Crystal record: ZrAu3S4 (P-43m)

ZrAu3S4 was derived from ZrAg3S4 (P-43m; itself a constructed crystal) by replacing Ag by Au.

r2SCAN: meta-GGA DFT (VASP), gave the structure
HSE06: hybrid DFT (VASP), at the r2SCAN geometry
PBEsol: plane-wave DFT (VASP), relaxed for itself
PET-OMat-S: machine-learned potential, relaxed for itself

Computing times, on virtual CPUs of a shared Intel Xeon server
Method | k-points | One run
r2SCAN (VASP) | 6×6×6 | not given
r2SCAN (GPAW) | 6×6×6 | 5.2 min on 8 CPUs
PBEsol (VASP) | 6×6×6 | not given
MS2 (VASP) | 6×6×6 | not given
OFR2 (VASP) | 6×6×6 | not given
HSE06 (VASP) | 6×6×6 | not given
PET-OMat-S | n/a | under 1 s on 1 CPU
One run is the wall time to compute the 8-atom cell from scratch, at fixed geometry with those k-points, plus any analysis of its bands, orbitals and charges, which differs between methods. HSE06 (VASP) takes its exact exchange from every second k-point along each axis.

A machine-learned potential finds that this structure, once disturbed, distorts and gains at least 55 meV per atom. The formation energy's elemental references include the S8 molecule. HSE06 tends to make a metal's bands too wide and its moments too large, so a GGA is often nearer to measurement. The density of states is a broadened average over interpolated bands, and can be 20% or more from the value at the Fermi level itself.

Cubic, P-43m (No. 215), with a = 5.947 Å
S 4e (0.262, 0.262, 0.262)
Zr 1b (1/2, 1/2, 1/2)
Au 3c (0, 1/2, 1/2)

Formation energy (eV/atom): r2SCAN gives −0.472, PBEsol gives −0.418, PET-OMat-S gives −0.456
Volume per atom (Å³): r2SCAN gives 26.29, PBEsol gives 25.25, PET-OMat-S gives 27.13
Bulk modulus (GPa): r2SCAN gives 28, PBEsol gives 31, PET-OMat-S gives 33
Density of states at E_F (states/eV per atom): r2SCAN gives 0.89, HSE06 gives 0.71, PBEsol gives 0.87
Shear modulus (GPa): r2SCAN gives 13, PBEsol gives 15, PET-OMat-S gives 17
Debye temperature from elasticity (K): r2SCAN gives 157, PBEsol gives 169, PET-OMat-S gives 181
Highest phonon at Γ (cm⁻¹): PBEsol gives 357, PET-OMat-S gives 362

It has no band gap in r2SCAN, and the states at the Fermi level are mainly Au d and S p. It has none in HSE06 either.

At 0 K, PBEsol finds no imaginary vibration at the zone centre, though PET-OMat-S finds a vibration that is very soft or unstable.